Relaxed crystal structures

TiBr4 (P21/c), relaxed in r2SCAN+rVV10:
{"group": "P2_1/c", "cell": {"a": 10.121, "b": 6.773, "c": 10.134, "beta": 101.79}, "sites": [["Ti", "4e", 0.2499, 0.0789, 0.3694], ["Br", "4e", 0.066, 0.0774, 0.1899], ["Br", "4e", 0.1906, 0.5827, 0.0508], ["Br", "4e", 0.3116, 0.0972, 0.9276], ["Br", "4e", 0.4279, 0.5849, 0.8043]]}

GeI4 (P21/c), relaxed in r2SCAN+rVV10:
{"group": "P2_1/c", "cell": {"a": 10.845, "b": 7.238, "c": 11.021, "beta": 101.59}, "sites": [["Ge", "4e", 0.2523, 0.0752, 0.1351], ["I", "4e", 0.0675, 0.585, 0.6958], ["I", "4e", 0.1917, 0.0954, 0.5768], ["I", "4e", 0.3094, 0.5927, 0.4541], ["I", "4e", 0.438, 0.0712, 0.3141]]}

SnI4 (P21/c), relaxed in r2SCAN+rVV10:
{"group": "P2_1/c", "cell": {"a": 11.046, "b": 7.432, "c": 11.192, "beta": 101.4}, "sites": [["Sn", "4e", 0.2532, 0.0793, 0.1303], ["I", "4e", 0.0603, 0.5892, 0.694], ["I", "4e", 0.188, 0.08, 0.5684], ["I", "4e", 0.3142, 0.5951, 0.4409], ["I", "4e", 0.4461, 0.0765, 0.319]]}

PbBr4 (P21/c), relaxed in r2SCAN+rVV10:
{"group": "P2_1/c", "cell": {"a": 10.158, "b": 6.904, "c": 10.341, "beta": 101.54}, "sites": [["Pb", "4e", 0.255, 0.0817, 0.1266], ["Br", "4e", 0.0555, 0.5923, 0.6914], ["Br", "4e", 0.1855, 0.0706, 0.5623], ["Br", "4e", 0.3175, 0.5975, 0.4316], ["Br", "4e", 0.4528, 0.0784, 0.3236]]}
